Relaxed structures from a DFT study of interstitial F at the threading mixed (a+c) dislocation in GaN (P63mc)

They can include metastable forms and reference structures, such as a clean host or a free molecule. Learned potentials proposed many of the starting structures, and made any amorphous part.

The defect in the dipole's cell (FGa336N336, charge -1), relaxed in r2SCAN:
673
Lattice="19.2073 -19.3712 2.4399 18.9034 19.3712 -3.2153 0 0 10.3674" pbc="T T T"
N 21.719 9.212 -1.764
N 16.966 12.01 -1.832
N 23.354 11.989 -1.775
N 20.19 11.981 -1.731
N 15.569 14.879 -1.711
Ga 13.665 10.201 -1.575
N 18.803 14.763 -1.609
N 21.965 14.757 -1.607
Ga 28.046 7.438 -1.5
Ga 26.458 10.155 -1.361
N 20.672 17.538 -1.391
N 17.511 17.589 -1.369
Ga 16.895 10.127 -1.264
Ga 15.342 12.971 -1.278
Ga 24.918 7.416 -1.196
Ga 23.31 10.152 -1.166
Ga 24.954 12.91 -1.168
Ga 26.622 4.705 -1.128
Ga 18.548 7.355 -1.137
Ga 21.761 7.385 -1.08
Ga 20.125 10.129 -1.132
Ga 18.597 12.895 -1.088
Ga 21.796 12.902 -1.063
Ga 20.331 4.615 -0.917
Ga 23.508 4.644 -0.943
Ga 17.275 15.709 -0.922
Ga 20.42 15.674 -0.895
Ga 28.586 2.064 -0.802
Ga 25.444 1.909 -0.713
Ga 19.136 18.464 -0.66
Ga 35.347 0.979 -0.587
Ga 32.195 1.237 -0.583
Ga 19.129 1.828 -0.633
Ga 22.287 1.866 -0.646
Ga 30.295 -0.564 -0.491
Ga 24.181 -0.889 -0.355
Ga 27.313 -0.813 -0.384
N 32.569 4.775 -0.353
N 7.087 4.641 -0.279
Ga 12.85 0.544 -0.127
Ga 34.169 3.774 -0.091
N 10.361 4.58 -0.115
N 8.863 7.396 -0.076
Ga 9.891 0.845 0.036
Ga 29.243 -3.574 0.094
Ga 3.587 0.922 0.075
Ga 6.747 0.915 0.052
N 10.526 10.213 0.067
N 12.124 7.331 0.209
Ga 16.774 -3.799 0.312
Ga 5.454 3.699 0.272
Ga 8.663 3.67 0.333
N 29.561 4.788 0.276
N 13.725 4.414 0.405
Ga 7.214 6.474 0.447
N 27.985 7.463 0.44
N 13.739 10.18 0.402
Ga 31.185 -6.223 0.621
Ga 11.932 3.584 0.558
Ga 10.432 6.424 0.63
N 15.333 7.289 0.588
N 26.414 10.178 0.583
N 12.201 -4.778 0.731
Ga 31.192 4.057 0.736
N 24.896 7.413 0.75
N 16.934 10.12 0.703
N 15.432 12.983 0.695
Ga 15.392 -6.591 0.835
N 26.595 4.686 0.815
N 18.569 7.331 0.826
Ga 12.083 9.223 0.843
N 20.129 10.13 0.825
N 23.29 10.162 0.784
N 24.911 12.943 0.78
N 10.646 -7.445 0.893
N 17.123 4.51 0.923
Ga 29.61 6.592 0.894
N 21.763 7.373 0.874
N 18.61 12.916 0.873
N 21.776 12.926 0.89
N 20.356 4.583 1.043
N 23.516 4.624 1.008
Ga 13.675 6.301 1.013
Ga 13.732 12.047 1.048
N 17.28 15.738 1.037
Ga 13.843 -9.277 1.08
N 33.6 -1.542 1.084
N 28.637 2.003 1.149
Ga 28.024 9.264 1.07
N 20.399 15.711 1.059
N 7.561 -7.394 1.248
Ga 13.842 -4.064 1.19
N 25.468 1.886 1.245
Ga 15.282 9.179 1.188
Ga 12.277 -6.59 1.341
N 9.236 -4.672 1.277
N 16.001 1.645 1.346
N 19.153 1.785 1.326
N 22.312 1.837 1.31
Ga 26.506 6.524 1.318
N 19.1 18.505 1.292
N 30.293 -0.535 1.435
N 35.395 1.084 1.371
N 32.236 1.339 1.353
Ga 28.197 3.828 1.407
Ga 16.952 6.405 1.403
Ga 18.52 9.196 1.415
Ga 24.888 9.241 1.351
Ga 16.966 11.969 1.38
Ga 10.695 -9.248 1.508
N 6.184 -4.613 1.513
Ga 23.373 6.476 1.521
Ga 21.727 9.219 1.467
Ga 20.185 11.967 1.496
Ga 23.36 11.984 1.459
Ga 33.557 -3.333 1.631
N 11.207 -1.988 1.567
N 21.048 -0.961 1.642
N 24.195 -0.917 1.598
N 27.305 -0.81 1.56
Ga 15.593 3.52 1.578
Ga 20.191 6.45 1.55
Ga 18.808 14.738 1.625
Ga 21.957 14.741 1.627
Ga 15.674 14.769 1.574
N 8.075 -1.852 1.695
N 14.755 -1.364 1.7
N 17.882 -1.053 1.713
Ga 18.802 3.656 1.738
Ga 25.13 3.735 1.674
Ga 9.172 -6.51 1.79
F 31.681 -3.458 1.761
N 4.924 -1.833 1.782
Ga 35.231 -0.774 1.82
N 12.83 0.572 1.802
Ga 21.991 3.698 1.761
N 34.146 3.871 1.844
Ga 20.651 17.517 1.84
Ga 10.838 -3.825 1.857
N 22.952 -3.711 1.909
N 26.081 -3.671 1.916
Ga 32.111 -0.606 1.926
Ga 17.497 17.548 1.855
N 19.831 -3.749 2.003
N 29.123 -3.469 1.953
N 3.615 0.945 2.03
N 6.773 0.94 2.006
N 9.905 0.884 1.987
Ga 23.95 0.951 2.023
Ga 27.125 1.045 1.964
Ga 30.339 1.42 2.017
N 23.078 -14.727 2.133
N 24.783 -6.47 2.13
Ga 7.785 -3.71 2.148
Ga 17.658 0.835 2.096
Ga 20.79 0.912 2.064
N 19.908 -14.722 2.21
N 24.826 -11.975 2.244
N 23.257 -9.236 2.244
N 21.598 -6.494 2.169
N 28.028 -6.406 2.247
N 16.749 -3.883 2.248
Ga 14.652 0.582 2.245
Ga 33.846 2.018 2.161
N 5.479 3.72 2.229
N 21.629 -11.986 2.272
N 26.476 -9.209 2.288
Ga 4.664 -3.692 2.278
Ga 25.841 -1.793 2.321
Ga 28.973 -1.664 2.28
N 8.694 3.701 2.296
N 16.785 -14.663 2.409
N 18.473 -11.975 2.443
N 20.083 -9.254 2.355
N 18.458 -6.542 2.365
Ga 19.532 -1.883 2.425
Ga 22.683 -1.84 2.354
Ga 12.879 -1.396 2.406
Ga 9.717 -1 2.392
N 7.232 6.486 2.407
Ga 16.379 -2.035 2.528
Ga 3.382 -0.919 2.518
Ga 6.543 -0.928 2.467
N 11.966 3.602 2.515
Ga 19.626 -18.447 2.563
N 16.931 -9.262 2.623
N 31.399 -6.277 2.647
Ga 24.578 -4.593 2.622
N 31.074 3.772 2.553
N 10.468 6.435 2.597
Ga 21.486 -15.682 2.743
Ga 21.443 -4.628 2.667
Ga 27.791 -4.492 2.693
Ga 11.568 1.707 2.715
Ga 8.397 1.823 2.732
Ga 5.23 1.854 2.727
N 15.335 -11.942 2.767
Ga 23.219 -7.38 2.817
Ga 26.429 -7.329 2.846
N 15.332 -6.564 2.773
Ga 18.364 -4.688 2.849
Ga 2.069 1.853 2.761
N 29.546 6.536 2.832
N 12.126 9.204 2.817
Ga 18.345 -15.674 2.864
Ga 23.225 -12.908 2.854
Ga 21.691 -10.158 2.932
Ga 24.87 -10.127 2.893
Ga 20.074 -7.417 2.94
Ga 7.107 4.618 2.943
Ga 32.676 4.689 2.894
Ga 20.064 -12.92 2.952
Ga 28.085 -10.101 3.009
N 13.785 -9.246 3.02
N 13.721 -3.78 3.006
N 13.74 6.304 2.992
N 27.974 9.237 3.01
N 13.76 12.062 3.018
Ga 18.547 -10.168 3.122
Ga 29.688 -7.231 3.068
Ga 10.366 4.541 3.098
Ga 8.85 7.384 3.139
Ga 16.938 -12.892 3.195
N 12.205 -11.902 3.213
Ga 16.96 -7.446 3.235
N 15.319 9.175 3.162
N 12.214 -6.531 3.28
Ga 15.309 -4.726 3.329
N 28.103 3.734 3.347
N 26.451 6.481 3.262
N 24.86 9.226 3.297
Ga 10.481 10.197 3.271
N 16.985 11.991 3.349
N 10.639 -9.213 3.449
Ga 31.71 -4.489 3.42
N 16.981 6.384 3.37
Ga 12.082 7.312 3.418
N 18.538 9.193 3.377
N 21.722 9.211 3.42
N 23.356 11.989 3.409
Ga 15.411 -10.15 3.457
N 33.455 -3.491 3.519
N 15.538 3.526 3.518
Ga 29.701 4.737 3.522
N 20.183 6.427 3.507
N 23.341 6.445 3.472
N 20.195 11.979 3.454
N 15.604 14.823 3.521
Ga 13.831 -12.813 3.612
N 25.069 3.679 3.622
Ga 13.761 4.429 3.64
Ga 13.684 10.175 3.623
N 18.797 14.763 3.585
N 21.964 14.757 3.58
Ga 13.838 -7.452 3.676
N 9.113 -6.467 3.733
N 18.763 3.625 3.697
N 21.943 3.656 3.715
Ga 28.045 7.44 3.684
N 10.741 -3.74 3.792
N 35.19 -0.779 3.771
Ga 15.299 7.299 3.801
Ga 26.458 10.155 3.823
N 20.668 17.536 3.796
N 17.501 17.572 3.815
Ga 12.267 -10.116 3.88
N 32.131 -0.603 3.86
N 27.082 0.976 3.928
Ga 16.906 10.115 3.924
Ga 15.366 12.926 3.926
Ga 12.352 -4.733 3.977
N 17.612 0.793 4.045
N 20.74 0.864 4.017
N 23.895 0.899 3.979
N 30.302 1.325 3.962
Ga 18.552 7.35 4.048
Ga 24.919 7.416 3.988
Ga 23.311 10.151 4.018
Ga 24.954 12.91 4.016
Ga 10.713 -7.424 4.137
N 7.72 -3.659 4.093
N 33.855 2.085 4.112
Ga 17.082 4.561 4.137
Ga 26.624 4.704 4.057
Ga 21.763 7.383 4.104
Ga 20.128 10.127 4.053
Ga 18.602 12.892 4.097
Ga 21.797 12.901 4.121
N 4.619 -3.651 4.228
N 14.615 0.552 4.178
Ga 23.511 4.642 4.242
N 22.64 -1.89 4.309
N 25.811 -1.845 4.283
N 28.975 -1.761 4.263
Ga 33.561 -1.696 4.343
N 12.825 -1.323 4.341
Ga 20.334 4.612 4.268
Ga 17.245 15.699 4.287
Ga 20.412 15.672 4.293
N 19.484 -1.937 4.379
N 6.487 -0.881 4.422
N 9.659 -0.949 4.351
Ga 28.6 2.064 4.382
N 19.657 -18.411 4.519
Ga 7.589 -7.395 4.489
Ga 9.268 -4.696 4.522
N 16.379 -2.114 4.478
N 3.336 -0.877 4.472
Ga 22.294 1.864 4.538
Ga 25.455 1.904 4.474
Ga 19.124 18.456 4.523
N 21.405 -4.669 4.618
N 24.585 -4.629 4.581
Ga 35.371 0.996 4.606
Ga 32.212 1.24 4.591
Ga 15.982 1.721 4.568
Ga 19.133 1.827 4.551
N 21.505 -15.658 4.696
N 27.848 -4.565 4.676
Ga 30.334 -0.555 4.684
N 11.506 1.79 4.673
N 2.024 1.893 4.714
N 5.188 1.893 4.681
N 8.358 1.869 4.688
N 18.358 -15.626 4.812
N 23.232 -12.893 4.808
N 23.194 -7.395 4.772
N 26.421 -7.355 4.812
N 18.29 -4.745 4.792
Ga 6.182 -4.628 4.75
Ga 11.157 -2.073 4.801
Ga 24.204 -0.893 4.827
Ga 27.352 -0.826 4.801
N 32.574 4.78 4.831
N 20.057 -12.899 4.901
N 21.673 -10.155 4.882
N 24.869 -10.129 4.85
N 20.027 -7.436 4.887
Ga 8.046 -1.884 4.923
Ga 14.731 -1.281 4.939
Ga 17.871 -0.992 4.936
Ga 21.042 -0.925 4.87
N 7.087 4.639 4.904
N 28.101 -10.119 4.974
N 29.701 -7.305 5.036
Ga 4.899 -1.853 5.012
N 16.91 -12.863 5.136
N 18.511 -10.166 5.066
Ga 22.974 -3.679 5.14
Ga 26.167 -3.639 5.138
Ga 12.852 0.543 5.056
Ga 34.173 3.779 5.093
N 10.361 4.578 5.069
N 8.859 7.386 5.104
N 16.891 -7.476 5.177
Ga 19.838 -3.71 5.237
Ga 9.893 0.845 5.22
Ga 6.75 0.915 5.236
N 10.511 10.184 5.24
Ga 18.125 -17.48 5.283
N 15.191 -4.817 5.265
N 31.263 -4.426 5.252
Ga 29.442 -3.576 5.277
Ga 3.592 0.923 5.259
Ga 19.966 -14.748 5.446
Ga 23.116 -14.749 5.363
N 15.356 -10.163 5.398
Ga 21.608 -6.465 5.4
Ga 24.782 -6.436 5.356
N 12.122 7.325 5.392
Ga 21.663 -11.99 5.505
Ga 24.839 -11.977 5.47
Ga 23.268 -9.217 5.474
Ga 26.466 -9.192 5.511
Ga 28.006 -6.385 5.469
Ga 16.78 -3.799 5.495
Ga 5.455 3.698 5.456
Ga 8.664 3.669 5.517
N 29.557 4.789 5.46
Ga 16.861 -14.708 5.649
N 13.767 -12.84 5.552
Ga 20.114 -9.241 5.592
N 13.762 -7.485 5.616
Ga 18.485 -6.512 5.606
N 13.727 4.412 5.589
Ga 7.211 6.469 5.631
N 27.984 7.463 5.624
N 13.727 10.184 5.596
Ga 18.527 -11.989 5.682
Ga 11.933 3.583 5.741
N 12.204 -10.142 5.819
Ga 31.267 -6.333 5.827
Ga 10.43 6.421 5.814
N 15.332 7.291 5.774
N 26.412 10.178 5.767
Ga 16.982 -9.27 5.865
N 12.202 -4.777 5.915
Ga 31.192 4.067 5.914
N 24.896 7.413 5.934
N 16.927 10.127 5.889
N 15.387 12.969 5.89
Ga 15.403 -11.974 6.008
Ga 15.393 -6.59 6.018
N 26.597 4.682 5.999
N 18.569 7.334 6.011
Ga 12.077 9.216 6.028
N 20.125 10.134 6.009
N 23.288 10.163 5.968
N 24.907 12.943 5.965
N 10.646 -7.444 6.076
N 17.123 4.511 6.107
Ga 29.609 6.593 6.078
N 21.763 7.373 6.058
N 18.591 12.916 6.056
N 21.767 12.927 6.075
N 20.358 4.584 6.227
N 23.521 4.621 6.193
Ga 13.675 6.3 6.197
Ga 13.673 12.078 6.242
N 17.17 15.728 6.235
N 20.359 15.707 6.246
Ga 13.843 -9.275 6.263
N 33.546 -1.629 6.286
N 28.648 1.994 6.334
Ga 28.023 9.264 6.254
N 7.561 -7.394 6.432
Ga 13.843 -4.064 6.372
N 25.484 1.872 6.431
Ga 15.274 9.187 6.373
Ga 12.273 -11.939 6.456
Ga 12.277 -6.589 6.525
N 9.236 -4.672 6.461
N 32.243 1.324 6.534
N 16.002 1.645 6.529
N 19.156 1.785 6.51
N 22.319 1.835 6.494
Ga 26.506 6.522 6.502
Ga 24.886 9.242 6.535
N 19.073 18.497 6.476
Ga 33.31 -3.499 6.602
N 30.315 -0.559 6.614
N 35.382 1.041 6.564
Ga 28.198 3.821 6.592
Ga 16.95 6.407 6.587
Ga 18.514 9.202 6.599
Ga 16.94 11.984 6.569
Ga 23.354 11.986 6.643
Ga 10.695 -9.247 6.692
N 6.183 -4.613 6.697
N 27.353 -0.858 6.749
Ga 20.19 6.451 6.734
Ga 23.374 6.475 6.705
Ga 21.724 9.221 6.65
Ga 20.173 11.973 6.679
Ga 15.448 14.807 6.67
N 11.207 -1.988 6.751
N 21.058 -0.962 6.826
N 24.216 -0.923 6.781
Ga 15.592 3.521 6.76
Ga 18.741 14.742 6.8
Ga 21.933 14.743 6.808
N 8.074 -1.852 6.879
N 14.757 -1.363 6.885
N 17.887 -1.053 6.897
Ga 18.803 3.657 6.921
Ga 21.993 3.697 6.945
Ga 25.135 3.727 6.858
Ga 9.172 -6.51 6.975
Ga 10.838 -3.825 7.041
N 4.923 -1.833 6.967
Ga 35.196 -0.834 7.01
N 12.831 0.571 6.985
N 34.147 3.861 7.027
Ga 17.459 17.541 7.037
Ga 20.632 17.516 7.021
N 22.989 -3.71 7.092
N 26.179 -3.674 7.093
Ga 32.123 -0.596 7.121
Ga 27.144 1.021 7.146
N 18.08 -17.442 7.236
N 19.846 -3.748 7.186
N 29.439 -3.583 7.24
N 3.614 0.943 7.214
N 6.772 0.939 7.19
N 9.906 0.883 7.171
Ga 20.794 0.912 7.247
Ga 23.957 0.947 7.206
Ga 30.348 1.426 7.208
N 23.08 -14.725 7.317
N 24.795 -6.468 7.313
Ga 7.785 -3.71 7.333
Ga 17.66 0.835 7.279
Ga 33.849 2.008 7.346
N 19.914 -14.717 7.394
N 24.826 -11.975 7.427
N 23.259 -9.231 7.427
N 21.605 -6.491 7.351
N 28.039 -6.428 7.43
N 16.756 -3.882 7.431
Ga 14.652 0.582 7.429
N 5.477 3.717 7.413
N 21.631 -11.982 7.456
N 20.085 -9.251 7.538
N 26.475 -9.211 7.471
N 18.461 -6.54 7.548
Ga 4.662 -3.692 7.463
Ga 22.694 -1.84 7.537
Ga 25.856 -1.797 7.512
Ga 29.023 -1.686 7.478
N 8.693 3.7 7.479
N 16.79 -14.659 7.593
N 18.474 -11.972 7.626
Ga 19.538 -1.882 7.608
Ga 12.88 -1.396 7.589
Ga 9.717 -1.001 7.576
N 7.227 6.478 7.59
Ga 19.638 -18.442 7.748
Ga 16.383 -2.035 7.711
Ga 3.378 -0.921 7.703
Ga 6.542 -0.929 7.651
N 11.966 3.601 7.699
N 31.073 3.761 7.729
N 16.933 -9.26 7.807
N 31.337 -6.374 7.76
Ga 21.463 -4.625 7.849
Ga 24.625 -4.589 7.802
N 10.466 6.431 7.781
Ga 21.489 -15.68 7.927
Ga 27.846 -4.52 7.884
Ga 11.569 1.707 7.899
Ga 2.065 1.849 7.945
Ga 8.397 1.822 7.915
Ga 5.228 1.852 7.911
Ga 18.351 -15.667 8.05
Ga 23.225 -12.907 8.038
N 15.336 -11.939 7.951
Ga 23.224 -7.374 8.002
Ga 26.428 -7.333 8.04
N 15.334 -6.562 7.956
Ga 18.372 -4.686 8.031
N 29.547 6.532 8.016
N 12.117 9.198 8.002
Ga 20.066 -12.917 8.137
Ga 21.692 -10.154 8.116
Ga 24.868 -10.127 8.077
Ga 20.078 -7.413 8.124
Ga 7.105 4.613 8.127
Ga 32.675 4.68 8.077
Ga 28.077 -10.117 8.193
N 13.785 -9.244 8.203
N 13.723 -3.779 8.189
N 13.738 6.305 8.175
N 27.974 9.235 8.194
N 13.7 12.11 8.218
Ga 18.549 -10.166 8.306
Ga 29.668 -7.285 8.28
Ga 31.106 -4.469 8.308
Ga 10.366 4.539 8.282
Ga 8.844 7.374 8.324
N 15.307 9.19 8.345
Ga 16.94 -12.888 8.378
N 12.205 -11.901 8.397
Ga 16.962 -7.444 8.418
N 26.45 6.481 8.446
N 12.214 -6.53 8.464
Ga 15.312 -4.724 8.511
N 33.108 -3.552 8.509
N 28.1 3.735 8.529
N 24.859 9.226 8.481
Ga 10.464 10.178 8.461
Ga 15.412 -10.148 8.641
N 10.639 -9.212 8.633
N 16.977 6.389 8.553
Ga 12.082 7.312 8.601
N 18.53 9.201 8.56
N 15.536 3.527 8.701
Ga 29.702 4.732 8.706
N 20.18 6.43 8.691
N 23.339 6.447 8.655
Ga 13.833 -12.808 8.797
N 25.065 3.681 8.804
Ga 13.761 4.43 8.823
Ga 13.838 -7.45 8.86
N 9.111 -6.466 8.918
N 18.76 3.627 8.88
N 21.939 3.658 8.898
N 10.74 -3.74 8.976
N 35.131 -0.818 8.952
Ga 15.294 7.308 8.982
Ga 12.266 -10.115 9.064
N 32.093 -0.596 9.057
N 27.064 0.979 9.103
N 30.285 1.324 9.146
Ga 12.353 -4.731 9.161
N 17.608 0.793 9.228
N 20.733 0.865 9.2
N 23.884 0.901 9.161
Ga 10.712 -7.424 9.321
N 7.715 -3.66 9.278
N 33.84 2.079 9.294
Ga 17.079 4.564 9.319
N 4.604 -3.652 9.413
N 28.915 -1.743 9.416
N 14.613 0.553 9.362
N 22.622 -1.89 9.49
N 25.775 -1.844 9.463
Ga 33.471 -1.761 9.485
N 12.823 -1.322 9.524
N 9.656 -0.949 9.535
N 19.476 -1.938 9.562
N 6.482 -0.882 9.606
N 19.653 -18.418 9.704
Ga 7.586 -7.394 9.673
Ga 9.265 -4.696 9.706
N 16.374 -2.115 9.661
N 3.324 -0.88 9.656
N 21.384 -4.673 9.797
N 24.53 -4.636 9.752
N 27.682 -4.586 9.81
Ga 15.979 1.722 9.751
N 21.503 -15.661 9.88
Ga 6.173 -4.627 9.934
N 11.504 1.79 9.856
N 2.015 1.889 9.898
N 5.184 1.892 9.865
N 8.356 1.869 9.871
N 18.353 -15.638 9.998
N 23.229 -12.897 9.992
N 24.862 -10.135 10.034
N 23.184 -7.401 9.956
N 26.4 -7.367 10
N 18.281 -4.747 9.974
Ga 11.155 -2.073 9.985
N 20.054 -12.904 10.085
N 21.669 -10.159 10.066
N 20.021 -7.439 10.071
N 30.716 -4.647 10.069
Ga 8.042 -1.883 10.106
Ga 14.728 -1.281 10.122
Ga 17.865 -0.991 10.119
Ga 21.03 -0.924 10.053
N 28.085 -10.141 10.157
N 29.653 -7.367 10.245
Ga 4.891 -1.853 10.195
N 16.909 -12.867 10.32
N 18.508 -10.169 10.25
Ga 22.944 -3.68 10.322
Ga 26.09 -3.644 10.33
N 16.888 -7.478 10.361
N 15.187 -4.818 10.448
Ga 19.825 -3.71 10.42
Ga 18.115 -17.498 10.466
Ga 23.113 -14.752 10.546
Ga 24.77 -6.437 10.538
Ga 19.962 -14.755 10.629
N 15.354 -10.166 10.581
Ga 21.601 -6.466 10.584
Ga 27.989 -6.374 10.639
N 13.766 -12.847 10.736
Ga 21.66 -11.993 10.689
Ga 24.836 -11.981 10.654
Ga 23.264 -9.221 10.657
Ga 26.46 -9.198 10.693
Ga 16.86 -14.712 10.833
Ga 20.111 -9.243 10.775
N 13.761 -7.487 10.8
Ga 18.482 -6.513 10.789
Ga 18.525 -11.991 10.865
N 12.203 -10.144 11.003
Ga 16.98 -9.272 11.049
Ga 15.402 -11.978 11.193
Ga 12.273 -11.942 11.64
N 18.063 -17.456 12.417
